Relaxed structures: P-4m2 AlInAs2(112) [zincblende (110)] on P-43m Cu3TaSe4(110)

1 cell of AlInAs2(112) on 1 of Cu3TaSe4(110), with [1-10] along [001]; the film is strained by −4.0% and −4.4% in the plane and +3.3% along its normal. The learned potential PET-MAD placed the film on the substrate, for up to three pairs of terminations. DFT then relaxed up to 6 Å on each side of the interface, with the rest of the substrate held and the rest of the film rigid, and the same atoms of each slab alone.

The interface (11 Al, 22 As, 15 Cu, 11 In, 20 Se and 5 Ta atoms), relaxed in r2SCAN+rVV10:
84
Lattice="5.6194 0 0 0 7.947 0 0 0 57.6" pbc="T T F"
Se 4.286 4.203 6.901
Cu 3.056 6.09 7.397
Se 1.407 2.013 8.85
Cu 0.009 3.996 8.918
Ta 2.814 3.965 8.866
Se 1.389 6.023 9.012
Se 4.221 0.001 10.89
Cu 2.747 1.962 10.87
Se 4.204 3.929 10.881
Cu 2.856 5.931 10.939
Cu 0 0 12.885
Ta 2.81 0 12.885
Se 1.397 1.998 12.885
Se 1.397 5.949 12.885
Se 4.222 0 14.883
Cu 2.81 1.987 14.872
Se 4.222 3.973 14.861
Cu 2.81 5.96 14.872
Se 1.397 1.976 16.859
Cu 0 3.973 16.859
Ta 2.81 3.973 16.859
Se 1.397 5.971 16.859
Se 4.222 0 18.835
Cu 2.81 1.987 18.845
Cu 2.81 5.96 18.845
Se 4.222 3.973 18.856
Cu 0 0 20.832
Ta 2.81 0 20.832
Se 1.397 1.998 20.832
Se 1.397 5.949 20.832
Se 4.221 0.002 22.828
Cu 2.803 1.996 22.807
Se 4.242 3.967 22.8
Cu 2.833 5.945 22.817
Se 1.441 2 24.798
Ta 2.842 3.949 24.808
Cu 0.034 3.97 24.778
Se 1.415 5.96 24.806
Se 4.236 4.049 26.813
Cu 2.43 5.583 26.93
As 1.277 1.968 28.452
As 1.264 5.831 28.891
Al 5.501 3.844 29.021
In 5.508 0.008 29.245
In 2.309 1.914 30.878
As 3.931 3.922 30.888
Al 2.485 5.847 31.007
As 3.865 7.814 31.2
As 1.106 5.913 33.047
As 1.147 1.809 33.229
In 5.21 3.84 33.158
Al 5.292 7.853 33.191
As 3.915 7.917 35.204
Al 2.454 1.877 35.306
In 2.411 5.848 35.304
As 3.918 3.782 35.405
As 1.105 1.942 37.351
Al 5.264 3.849 37.452
In 5.22 7.82 37.45
As 1.108 5.754 37.552
As 3.915 3.914 39.497
In 2.411 1.845 39.597
Al 2.454 5.821 39.599
As 3.918 7.726 39.698
As 1.105 5.886 41.644
In 5.22 3.817 41.744
Al 5.264 7.793 41.745
As 1.108 1.751 41.845
As 3.915 7.858 43.791
Al 2.454 1.818 43.892
In 2.411 5.789 43.89
As 3.918 3.723 43.991
As 1.157 1.881 45.971
Al 5.297 3.784 45.999
In 5.235 7.781 46.002
As 1.125 5.71 46.158
As 3.888 3.853 48.003
In 2.383 1.78 48.322
Al 2.454 5.782 48.252
As 3.941 7.68 48.252
In 0.025 3.805 49.867
Al 0.119 7.718 49.858
As 1.442 5.842 50.488
As 1.22 1.708 50.713

The strained slab of P-4m2 AlInAs2(112) [zincblende (110)] alone (11 Al, 22 As and 11 In atoms), relaxed in r2SCAN+rVV10:
44
Lattice="5.6194 0 0 0 7.947 0 0 0 35.84" pbc="T T F"
As 1.212 1.975 6.797
As 1.439 5.758 7.009
In 0.02 7.806 7.606
Al 0.099 3.897 7.67
In 2.382 1.877 9.178
As 3.925 3.938 9.279
Al 2.44 5.847 9.26
As 3.899 7.763 9.495
As 1.121 5.913 11.358
As 1.169 1.785 11.53
In 5.245 3.831 11.517
Al 5.29 7.84 11.514
As 3.915 7.896 13.526
Al 2.455 1.856 13.628
In 2.411 5.827 13.626
As 3.918 3.761 13.727
As 1.106 1.921 15.673
Al 5.264 3.828 15.774
In 5.221 7.799 15.772
As 1.109 5.733 15.874
As 3.915 3.893 17.819
In 2.411 1.824 17.919
Al 2.455 5.8 17.921
As 3.918 7.705 18.02
As 1.106 5.865 19.966
In 5.221 3.796 20.065
Al 5.264 7.772 20.067
As 1.109 1.73 20.167
As 3.915 7.837 22.113
Al 2.455 1.797 22.214
In 2.411 5.768 22.212
As 3.918 3.702 22.313
As 1.157 1.86 24.293
Al 5.297 3.763 24.321
In 5.235 7.76 24.324
As 1.125 5.689 24.48
As 3.889 3.832 26.325
In 2.383 1.759 26.644
Al 2.454 5.761 26.574
As 3.941 7.659 26.575
In 0.026 3.784 28.189
Al 0.12 7.697 28.18
As 1.442 5.821 28.81
As 1.221 1.687 29.035
